Relaxed structures: C2221 BaNb2O6(001) on Pnma BiCuS2(001)

1 cell of BaNb2O6(001) on 2 of BiCuS2(001), with [110] along [1-10]; the film is strained by +1.0% and +0.5% in the plane and −0.3% along its normal. The learned potential PET-MAD placed the film on the substrate, for up to three pairs of terminations. DFT then relaxed up to 6 Å on each side of the interface, with the rest of the substrate held and the rest of the film rigid, and the same atoms of each slab alone.

The interface (8 Ba, 16 Bi, 16 Cu, 16 Nb, 48 O and 32 S atoms), relaxed in r2SCAN+rVV10:
136
Lattice="3.8918 6.1787 0 -3.8918 6.1787 0 0 0 61.44" pbc="T T F"
S -0.973 5.334 6.844
S 2.918 5.334 6.844
Cu -0.971 7.437 7.539
Cu 2.921 7.437 7.539
S 0.976 2.244 8.02
S 0.976 8.422 8.02
Bi -2.92 4.765 8.543
Bi 0.972 4.765 8.543
Bi -0.976 7.648 10.521
Bi 2.916 7.648 10.521
S -0.973 3.982 10.997
S -0.973 10.161 10.997
Cu -2.919 4.657 12.058
Cu 0.973 4.657 12.058
S -2.919 6.933 12.173
S 0.973 6.933 12.173
S 0.973 3.844 14.19
S 0.973 10.022 14.19
Cu 0.973 1.568 14.304
Cu 0.973 7.747 14.304
S -0.973 7.033 15.355
S 2.919 7.033 15.355
Bi -0.973 4.52 15.888
Bi -0.973 10.699 15.888
Bi 0.973 1.659 17.667
Bi 0.973 7.837 17.667
S -2.919 5.324 18.199
S 0.973 5.324 18.199
Cu -0.973 4.611 19.25
Cu -0.973 10.789 19.25
S -0.973 2.335 19.365
S -0.973 8.514 19.365
S -0.973 5.424 21.382
S 2.919 5.424 21.382
Cu -0.973 7.7 21.497
Cu 2.919 7.7 21.497
S 0.973 2.235 22.547
S 0.973 8.414 22.547
Bi -2.919 4.748 23.08
Bi 0.973 4.748 23.08
Bi -0.973 7.609 24.859
Bi 2.919 7.609 24.859
S -0.973 3.944 25.392
S -0.973 10.122 25.392
Cu -2.919 4.657 26.442
Cu 0.973 4.657 26.442
S -2.919 6.933 26.557
S 0.973 6.933 26.557
S 0.973 3.844 28.574
S 0.973 10.022 28.574
Cu 0.973 1.568 28.689
Cu 0.973 7.747 28.689
S -0.969 7.014 29.715
S 2.912 7.011 29.711
Bi -0.973 4.507 30.28
Bi -0.972 10.685 30.281
Bi 0.971 1.641 31.941
Bi 0.975 7.82 32.022
S -2.919 5.338 32.571
S 0.97 5.33 32.607
S -1.009 8.545 33.642
S -0.937 2.372 33.656
Cu -0.968 4.644 33.664
Cu -0.97 10.815 33.652
O -1.187 5.287 35.528
O 3.069 5.272 35.523
O 0.938 7.083 35.453
Nb 2.722 7.139 35.929
O -2.94 7.452 35.938
Nb -1.086 7.2 35.982
O -1.368 2.707 36.809
O -0.608 8.914 36.788
O 0.899 4.305 37.134
Nb 2.694 4.449 37.357
Nb -1.193 4.487 37.37
O 2.65 6.479 37.744
O -2.972 4.759 37.794
O -0.849 6.52 37.759
O -0.776 3.882 39.242
Ba -2.982 7.444 39.263
Ba 0.908 8.156 39.267
O -1.302 10.043 39.25
O -2.994 4.874 40.609
O -0.793 6.556 40.677
O 2.605 6.586 40.679
Nb -0.875 4.588 41.046
Nb -0.894 10.826 41.005
O 0.909 4.393 41.459
O -1.499 2.901 41.796
O -0.62 9.078 41.791
O -2.986 7.599 42.132
Nb 3.005 7.347 42.523
Nb -0.915 7.285 42.563
O -1.287 5.388 42.914
O 3.107 5.416 42.914
O 0.892 7.125 42.967
Ba 0.893 9.959 44.35
O -0.747 1.889 44.362
Ba 0.901 4.487 44.353
O -1.323 8.08 44.354
O 0.916 7.079 45.736
O -1.285 5.401 45.804
O 3.102 5.372 45.807
Nb 2.709 7.309 46.134
Nb -1.201 7.367 46.174
O -2.986 7.559 46.587
O -1.458 2.879 46.92
O -0.58 9.054 46.926
O 0.905 4.353 47.258
Nb 2.697 4.608 47.65
Nb -1.166 4.669 47.692
O 2.595 6.54 48.041
O -0.795 6.569 48.044
O -2.971 4.828 48.095
O -0.752 3.877 49.482
Ba -2.982 7.473 49.481
Ba 0.917 8.172 49.474
O -1.332 10.069 49.489
O -2.98 4.858 50.906
O -0.847 6.584 50.939
O 2.655 6.596 50.936
Nb -0.922 4.689 51.235
Nb 2.949 4.714 51.224
O 0.916 4.484 51.615
O -1.403 2.966 52.071
O -0.696 9.147 52.095
O 0.913 1.449 52.536
Nb -1.003 7.333 53.002
Nb 2.936 7.366 52.966
O 3.068 5.427 53.241
O 0.909 7.215 53.186
O -1.224 5.407 53.256
Ba 0.952 3.908 54.095
Ba 0.933 9.825 54.161
O -0.863 2.052 54.592
O -1.207 8.206 54.611

The slab of Pnma BiCuS2(001) alone (16 Bi, 16 Cu and 32 S atoms), relaxed in r2SCAN+rVV10:
64
Lattice="3.8918 6.1787 0 -3.8918 6.1787 0 0 0 40.32" pbc="T T F"
S -0.973 5.334 6.629
S 2.918 5.334 6.629
Cu -0.971 7.437 7.324
Cu 2.921 7.437 7.324
S 0.976 2.244 7.805
S 0.976 8.422 7.805
Bi -2.92 4.765 8.328
Bi 0.972 4.765 8.328
Bi -0.976 7.648 10.306
Bi 2.916 7.648 10.306
S -0.973 3.982 10.782
S -0.973 10.161 10.782
Cu -2.919 4.657 11.843
Cu 0.973 4.657 11.843
S -2.919 6.933 11.958
S 0.973 6.933 11.958
S 0.973 3.844 13.975
S 0.973 10.022 13.975
Cu 0.973 1.568 14.089
Cu 0.973 7.747 14.089
S -0.973 7.033 15.14
S 2.919 7.033 15.14
Bi -0.973 4.52 15.672
Bi -0.973 10.699 15.672
Bi 0.973 1.659 17.452
Bi 0.973 7.837 17.452
S -2.919 5.324 17.984
S 0.973 5.324 17.984
Cu -0.973 4.611 19.035
Cu -0.973 10.789 19.035
S -0.973 2.335 19.15
S -0.973 8.514 19.15
S -0.973 5.424 21.167
S 2.919 5.424 21.167
Cu -0.973 7.7 21.282
Cu 2.919 7.7 21.282
S 0.973 2.235 22.332
S 0.973 8.414 22.332
Bi -2.919 4.748 22.865
Bi 0.973 4.748 22.865
Bi -0.973 7.609 24.644
Bi 2.919 7.609 24.644
S -0.973 3.944 25.176
S -0.973 10.122 25.176
Cu -2.919 4.657 26.227
Cu 0.973 4.657 26.227
S -2.919 6.933 26.342
S 0.973 6.933 26.342
S 0.973 3.844 28.359
S 0.973 10.022 28.359
Cu 0.973 1.568 28.474
Cu 0.973 7.747 28.474
S -0.973 7.067 29.557
S 2.919 7.068 29.557
Bi -0.973 4.554 30.017
Bi -0.973 10.733 30.017
Bi 0.973 1.677 31.988
Bi 0.973 7.856 31.988
S -2.919 5.33 32.521
S 0.973 5.33 32.521
Cu -0.973 4.364 33.013
Cu -0.973 10.542 33.014
S -0.973 2.246 33.679
S -0.973 8.425 33.679

The strained slab of C2221 BaNb2O6(001) alone (8 Ba, 16 Nb and 48 O atoms), relaxed in r2SCAN+rVV10:
72
Lattice="3.8918 6.1787 0 -3.8918 6.1787 0 0 0 33.6" pbc="T T F"
O 0.917 7.232 7.174
O -1.285 5.37 7.379
O 2.94 5.357 7.374
O -2.994 7.536 7.583
Nb -0.831 7.171 7.795
Nb 2.965 7.172 7.816
O -1.463 2.771 8.534
O -0.771 8.99 8.518
O 0.837 4.426 9.017
Nb -1.263 4.511 9.126
Nb 2.641 4.501 9.145
O -3.018 4.814 9.616
O -0.763 6.59 9.563
O 2.755 6.595 9.589
O -0.827 3.894 11.048
Ba -2.936 7.51 11.14
Ba 0.935 8.219 11.132
O -1.308 10.062 11.059
O -2.995 4.884 12.412
O -0.794 6.566 12.48
O 2.604 6.595 12.483
Nb -0.876 4.597 12.849
Nb -0.895 10.835 12.809
O 0.908 4.402 13.262
O -1.5 2.911 13.599
O -0.621 9.088 13.594
O -2.986 7.609 13.936
Nb 3.004 7.356 14.327
Nb -0.916 7.295 14.366
O -1.288 5.398 14.718
O 3.106 5.426 14.718
O 0.891 7.135 14.771
O -0.748 1.899 16.166
Ba 0.901 4.496 16.157
O -1.324 8.089 16.158
Ba 0.892 9.969 16.153
O 0.916 7.089 17.54
O -1.286 5.411 17.608
O 3.101 5.381 17.611
Nb 2.708 7.318 17.938
Nb -1.202 7.377 17.978
O -2.987 7.569 18.39
O -1.459 2.889 18.723
O -0.581 9.064 18.73
O 0.905 4.363 19.062
Nb 2.696 4.618 19.454
Nb -1.166 4.678 19.496
O -0.796 6.579 19.847
O 2.595 6.55 19.845
O -2.972 4.838 19.899
O -0.753 3.887 21.286
Ba -2.983 7.483 21.285
Ba 0.916 8.182 21.277
O -1.333 10.079 21.293
O -2.981 4.868 22.709
O -0.848 6.594 22.743
O 2.654 6.606 22.74
Nb -0.923 4.699 23.038
Nb 2.948 4.724 23.028
O 0.916 4.494 23.419
O -1.404 2.976 23.875
O -0.697 9.157 23.899
O 0.913 1.459 24.34
Nb -1.004 7.343 24.806
Nb 2.935 7.376 24.77
O 3.067 5.437 25.045
O 0.908 7.225 24.99
O -1.224 5.416 25.06
Ba 0.952 3.917 25.899
Ba 0.932 9.835 25.965
O -0.864 2.061 26.395
O -1.208 8.216 26.414

The interface (8 Ba, 16 Bi, 16 Cu, 16 Nb, 48 O and 32 S atoms), relaxed in r2SCAN+rVV10:
136
Lattice="3.8918 6.1787 0 -3.8918 6.1787 0 0 0 64" pbc="T T F"
S -0.973 5.334 7.24
S 2.918 5.334 7.24
Cu -0.971 7.437 7.935
Cu 2.921 7.437 7.935
S 0.976 2.244 8.416
S 0.976 8.422 8.416
Bi -2.92 4.765 8.939
Bi 0.972 4.765 8.939
Bi -0.976 7.648 10.917
Bi 2.916 7.648 10.917
S -0.973 3.982 11.393
S -0.973 10.161 11.393
Cu -2.919 4.657 12.454
Cu 0.973 4.657 12.454
S -2.919 6.933 12.569
S 0.973 6.933 12.569
S 0.973 3.844 14.586
S 0.973 10.022 14.586
Cu 0.973 1.568 14.7
Cu 0.973 7.747 14.7
S -0.973 7.033 15.751
S 2.919 7.033 15.751
Bi -0.973 4.52 16.284
Bi -0.973 10.699 16.284
Bi 0.973 1.659 18.063
Bi 0.973 7.837 18.063
S -2.919 5.324 18.596
S 0.973 5.324 18.596
Cu -0.973 4.611 19.646
Cu -0.973 10.789 19.646
S -0.973 2.335 19.761
S -0.973 8.514 19.761
S -0.973 5.424 21.778
S 2.919 5.424 21.778
Cu -0.973 7.7 21.893
Cu 2.919 7.7 21.893
S 0.973 2.235 22.943
S 0.973 8.414 22.943
Bi -2.919 4.748 23.476
Bi 0.973 4.748 23.476
Bi -0.973 7.609 25.255
Bi 2.919 7.609 25.255
S -0.973 3.944 25.788
S -0.973 10.122 25.788
Cu -2.919 4.657 26.838
Cu 0.973 4.657 26.838
S -2.919 6.933 26.953
S 0.973 6.933 26.953
S 0.973 3.844 28.97
S 0.973 10.022 28.97
Cu 0.973 1.568 29.085
Cu 0.973 7.747 29.085
S -0.979 7.047 30.134
S 2.924 7.032 30.133
Bi -0.968 4.527 30.604
Bi -0.966 10.716 30.709
Bi 0.96 7.873 32.417
Bi 0.976 1.651 32.513
S -3.025 5.325 33.076
S 1.007 5.37 33.082
Cu -1.002 4.487 33.517
Cu -0.989 10.665 34.141
S -0.996 2.345 34.154
S -0.943 8.406 34.158
O 2.674 4.996 36.015
Ba 1.039 7.066 36.533
O 1.038 10.207 37.311
O -1.118 8.462 37.521
Nb -0.842 10.361 37.603
O -0.89 2.217 37.672
O 0.767 4.502 37.82
Nb -1.031 4.171 38.164
O 3.16 5.823 38.736
O -1.415 5.965 38.664
O 0.927 7.453 39.166
Nb -0.858 1.379 39.425
Nb -0.907 7.775 39.439
O -0.838 9.635 39.775
O 0.932 1.653 39.856
O -1.153 3.499 39.905
Ba 1.029 4.447 41.332
Ba -2.909 5.091 41.349
O -0.756 6.975 41.28
O 2.603 6.973 41.3
O 0.938 1.796 42.657
O -1.246 3.508 42.728
O -0.753 9.657 42.726
Nb -0.854 1.569 43.054
Nb -0.835 7.689 43.094
O 0.949 7.493 43.507
O -1.459 6.002 43.845
O 3.312 6 43.84
O 0.946 4.522 44.181
Nb -0.847 4.269 44.572
Nb -0.875 10.386 44.611
O -0.745 2.339 44.963
O -1.246 8.489 44.963
O 0.932 10.226 45.016
O -0.707 4.99 46.411
O 2.609 5.002 46.403
Ba -2.959 6.881 46.398
Ba 0.942 7.587 46.402
O 0.957 10.18 47.785
O -0.75 2.294 47.856
O -1.245 8.502 47.853
Nb -1.142 4.231 48.183
Nb -1.161 10.468 48.223
O 0.946 4.481 48.635
O -1.418 5.98 48.968
O 3.352 5.976 48.975
O 0.946 7.454 49.307
Nb 2.737 7.709 49.699
Nb -1.125 7.769 49.741
O 0.961 1.75 50.144
O -1.256 3.463 50.09
O -0.755 9.67 50.092
Ba 0.911 4.399 51.479
Ba -2.931 5.164 51.46
O -0.742 6.945 51.502
O 2.66 7.003 51.526
O -0.676 9.679 52.896
O 0.956 1.744 52.975
O -1.194 3.521 53.014
Nb -0.895 1.69 53.31
Nb -0.827 7.555 53.399
O 0.978 7.474 53.591
O -1.384 5.903 54.115
O 3.244 6.037 54.178
Nb -0.869 10.354 54.626
O 1.071 4.484 54.887
O -1.243 8.446 55.12
Nb -0.807 4.26 55.181
O -0.758 2.343 55.286
O 0.741 10.397 55.52
Ba -2.87 6.802 56.212
O -0.938 5.018 56.773

The strained slab of C2221 BaNb2O6(001) alone (8 Ba, 16 Nb and 48 O atoms), relaxed in r2SCAN+rVV10:
72
Lattice="3.8918 6.1787 0 -3.8918 6.1787 0 0 0 34.56" pbc="T T F"
O 2.61 4.959 6.884
Ba 1.057 7.039 7.506
O 1.049 10.228 8.156
O -1.101 8.447 8.394
Nb -0.851 10.38 8.425
O -0.908 2.22 8.553
O 0.732 4.513 8.717
Nb -1.063 4.182 9.069
O 3.132 5.84 9.574
O -1.441 5.96 9.587
O 0.915 7.449 10.059
Nb -0.87 1.38 10.316
Nb -0.924 7.807 10.325
O 0.92 1.665 10.738
O -0.845 9.643 10.682
O -1.183 3.479 10.802
Ba 1.017 4.443 12.218
Ba -2.913 5.091 12.247
O -0.767 6.985 12.167
O 2.604 6.955 12.183
O 0.929 1.788 13.544
O -1.256 3.5 13.615
O -0.762 9.649 13.613
Nb -0.863 1.561 13.941
Nb -0.845 7.68 13.982
O 0.939 7.485 14.394
O -1.468 5.994 14.732
O 3.302 5.992 14.727
O 0.937 4.513 15.068
Nb -0.856 4.261 15.459
Nb -0.884 10.378 15.498
O -0.754 2.33 15.85
O -1.256 8.481 15.85
O 0.923 10.218 15.903
O -0.716 4.981 17.298
O 2.599 4.994 17.29
Ba -2.968 6.873 17.286
Ba 0.932 7.579 17.289
O -0.759 2.285 18.743
O -1.254 8.494 18.74
O 0.947 10.171 18.672
Nb -1.152 4.222 19.07
Nb -1.17 10.459 19.11
O 0.936 4.473 19.522
O -1.427 5.971 19.855
O 3.342 5.968 19.862
O 0.936 7.446 20.194
Nb 2.727 7.701 20.586
Nb -1.135 7.761 20.628
O 0.952 1.742 21.031
O -1.266 3.454 20.977
O -0.764 9.662 20.979
Ba -2.941 5.156 22.347
Ba 0.901 4.391 22.366
O -0.752 6.937 22.389
O 2.65 6.994 22.413
O -0.685 9.67 23.783
O 0.946 1.736 23.862
O -1.204 3.513 23.901
Nb -0.905 1.682 24.197
Nb -0.837 7.547 24.286
O 0.968 7.466 24.478
O -1.394 5.895 25.003
O 3.235 6.029 25.065
Nb -0.878 10.345 25.513
O 1.061 4.475 25.774
O -1.253 8.438 26.007
Nb -0.816 4.252 26.068
O -0.767 2.335 26.173
O 0.731 10.389 26.407
Ba -2.879 6.794 27.099
O -0.948 5.01 27.66

The interface (8 Ba, 16 Bi, 16 Cu, 16 Nb, 48 O and 32 S atoms), relaxed in r2SCAN+rVV10:
136
Lattice="3.8918 6.1787 0 -3.8918 6.1787 0 0 0 64" pbc="T T F"
S -0.973 5.334 7.248
S 2.918 5.334 7.248
Cu -0.971 7.437 7.943
Cu 2.921 7.437 7.943
S 0.976 2.244 8.423
S 0.976 8.422 8.423
Bi -2.92 4.765 8.946
Bi 0.972 4.765 8.946
Bi -0.976 7.648 10.924
Bi 2.916 7.648 10.924
S -0.973 3.982 11.401
S -0.973 10.161 11.401
Cu -2.919 4.657 12.461
Cu 0.973 4.657 12.461
S -2.919 6.933 12.576
S 0.973 6.933 12.576
S 0.973 3.844 14.593
S 0.973 10.022 14.593
Cu 0.973 1.568 14.708
Cu 0.973 7.747 14.708
S -0.973 7.033 15.759
S 2.919 7.033 15.759
Bi -0.973 4.52 16.291
Bi -0.973 10.699 16.291
Bi 0.973 1.659 18.071
Bi 0.973 7.837 18.071
S -2.919 5.324 18.603
S 0.973 5.324 18.603
Cu -0.973 4.611 19.654
Cu -0.973 10.789 19.654
S -0.973 2.335 19.768
S -0.973 8.514 19.768
S -0.973 5.424 21.785
S 2.919 5.424 21.785
Cu -0.973 7.7 21.9
Cu 2.919 7.7 21.9
S 0.973 2.235 22.951
S 0.973 8.414 22.951
Bi -2.919 4.748 23.483
Bi 0.973 4.748 23.483
Bi -0.973 7.609 25.263
Bi 2.919 7.609 25.263
S -0.973 3.944 25.795
S -0.973 10.122 25.795
Cu -2.919 4.657 26.846
Cu 0.973 4.657 26.846
S -2.919 6.933 26.961
S 0.973 6.933 26.961
S 0.973 3.844 28.977
S 0.973 10.022 28.977
Cu 0.973 1.568 29.092
Cu 0.973 7.747 29.092
S -0.967 7.044 30.142
S 2.914 7.029 30.14
Bi -0.978 4.524 30.611
Bi -0.98 10.713 30.717
Bi 0.984 1.687 32.425
Bi 0.971 7.82 32.523
S 1.079 5.315 33.086
S -2.955 5.361 33.09
Cu -0.945 4.478 33.526
Cu -0.959 10.65 34.147
S -0.95 2.336 34.165
S -1.005 8.39 34.164
O -0.718 11.124 36.028
Ba -2.981 7.023 36.534
O 0.912 3.967 37.313
O -0.828 8.406 37.529
Nb -1.092 10.299 37.612
O -1.067 2.16 37.672
O -2.707 4.444 37.835
Nb -0.902 4.121 38.167
O 2.66 5.764 38.744
O -0.531 5.912 38.675
O -2.884 7.397 39.165
Nb 2.791 7.503 39.415
Nb -1.053 7.714 39.462
O -1.1 9.578 39.784
O -0.769 3.438 39.903
O 1.011 7.785 39.866
O -1.206 6.925 41.286
O 3.221 6.893 41.301
Ba 0.982 10.555 41.339
Ba 1.02 5.02 41.351
O -0.699 3.412 42.733
O 0.992 7.908 42.665
O -1.192 9.62 42.736
Nb -0.781 1.444 43.102
Nb -0.8 7.682 43.062
O -2.889 7.427 43.515
O -0.526 5.934 43.847
O 2.487 5.936 43.852
O 1 10.634 44.188
Nb -0.821 4.141 44.619
Nb -0.793 10.381 44.58
O -1.192 2.244 44.971
O 0.986 3.981 45.023
O -0.691 8.451 44.97
O -1.229 4.936 46.411
Ba 0.987 6.815 46.406
Ba -2.896 7.521 46.41
O -0.653 11.102 46.418
O 1.011 3.935 47.793
O -1.191 2.257 47.861
O -0.696 8.406 47.864
Nb -1.107 4.223 48.231
Nb -1.088 10.343 48.19
O 1 10.594 48.643
O -0.486 5.91 48.983
O 2.528 5.913 48.976
O -2.892 7.388 49.315
Nb -1.101 7.643 49.707
Nb 2.82 7.703 49.748
O -0.701 3.425 50.1
O -1.202 9.575 50.098
O 1.015 7.863 50.151
Ba 0.973 5.09 51.458
O -1.198 6.875 51.513
O 3.208 6.969 51.545
Ba 1.011 10.532 51.479
O 0.978 7.888 52.949
O -1.236 9.67 52.902
O -0.765 3.478 53.034
Nb -0.742 1.618 53.362
Nb -0.811 7.558 53.363
O -2.841 7.512 53.594
O -0.514 5.867 54.121
O 2.59 6.029 54.181
Nb -1.071 10.325 54.641
O 0.868 10.668 54.927
O -0.661 8.432 55.136
Nb -1.153 4.234 55.179
O -1.165 2.322 55.308
O 1.241 4.2 55.559
Ba 0.964 6.764 56.247
O -0.981 4.993 56.767

The strained slab of C2221 BaNb2O6(001) alone (8 Ba, 16 Nb and 48 O atoms), relaxed in r2SCAN+rVV10:
72
Lattice="3.8918 6.1787 0 -3.8918 6.1787 0 0 0 34.56" pbc="T T F"
O -0.652 11.058 6.889
Ba -2.996 6.967 7.509
O 0.901 3.977 8.158
O -0.847 8.375 8.4
Nb -1.083 10.301 8.431
O -1.045 2.148 8.552
O -2.669 4.442 8.724
Nb -0.869 4.117 9.071
O 2.699 5.768 9.576
O -0.506 5.893 9.6
O -2.87 7.381 10.059
Nb 2.806 7.491 10.304
Nb -1.033 7.734 10.348
O 1.024 7.776 10.745
O -1.086 9.573 10.689
O -0.742 3.404 10.8
Ba 1.024 5.013 12.246
O -1.196 6.926 12.174
O 3.223 6.868 12.184
Ba 0.994 10.551 12.222
O 1.002 7.898 13.549
O -0.688 3.401 13.617
O -1.182 9.61 13.62
Nb -0.79 7.671 13.946
Nb -0.771 1.433 13.986
O -2.878 7.417 14.399
O -0.516 5.924 14.731
O 2.497 5.925 14.736
O 1.011 10.623 15.073
Nb -0.81 4.131 15.503
Nb -0.782 10.371 15.464
O -1.182 2.233 15.855
O 0.996 3.971 15.908
O -0.681 8.441 15.854
O -1.219 4.925 17.295
Ba 0.997 6.805 17.29
Ba -2.886 7.511 17.294
O -0.643 11.092 17.302
O -1.181 2.247 18.745
O 1.021 3.924 18.677
O -0.685 8.396 18.748
Nb -1.096 4.212 19.115
Nb -1.078 10.333 19.074
O 1.01 10.583 19.527
O -0.476 5.9 19.867
O 2.538 5.903 19.86
O -2.882 7.377 20.199
Nb -1.09 7.633 20.591
Nb 2.831 7.693 20.633
O -0.69 3.414 20.984
O 1.025 7.852 21.036
O -1.192 9.565 20.982
Ba 0.983 5.079 22.342
O -1.187 6.864 22.397
O 3.218 6.959 22.429
Ba 1.021 10.521 22.363
O 0.988 7.878 23.833
O -1.226 9.659 23.786
O -0.755 3.468 23.918
Nb -0.732 1.607 24.246
Nb -0.8 7.548 24.247
O -2.831 7.502 24.479
O -0.504 5.856 25.005
O 2.601 6.019 25.065
Nb -1.06 10.315 25.525
O 0.878 10.658 25.811
O -0.651 8.421 26.02
Nb -1.143 4.224 26.063
O -1.155 2.312 26.193
O 1.251 4.19 26.444
Ba 0.975 6.754 27.131
O -0.971 4.982 27.651
